Relaxed structures: Cu5Sn4 with In on 2 of 12 Sn sites

The cell and atoms relaxed within their starting symmetry. The learned potential PET-MAD chose the sites of any additives.

The crystal (Cu15In2Sn10), relaxed in r2SCAN:
27
Lattice="7.3004 -0.0042 -0.0002 -3.6538 6.3235 0.0112 -0.0002 -0.079 10.1542" pbc="T T T"
Cu 2.339 0.001 0.001
Sn 4.942 0.012 -0.001
Sn 0.967 2.247 0.186
Cu 3.488 2.093 1.282
Cu -0.273 4.295 1.282
Cu 3.664 6.203 1.284
In 6.018 1.863 2.533
Sn 2.103 4.233 2.529
Cu 4.721 4.119 2.557
Sn 2.401 0.092 2.724
Cu 3.541 2.167 3.826
Cu -0.233 4.19 3.834
Cu 3.56 6.173 3.838
Sn 1.036 2.089 4.887
Sn 4.759 -0.028 5.076
Sn 4.712 4.134 5.278
Cu 7.207 0.03 6.332
Cu 3.376 2.078 6.331
Cu -0.087 4.098 6.334
Sn -1.251 6.159 7.444
In 5.713 2.01 7.631
Cu 1.012 2.095 7.607
Sn 2.341 4.352 7.635
Cu 0.016 0.002 8.875
Cu 3.334 1.977 8.883
Cu -0.132 4.175 8.889
Sn 4.65 3.97 9.981
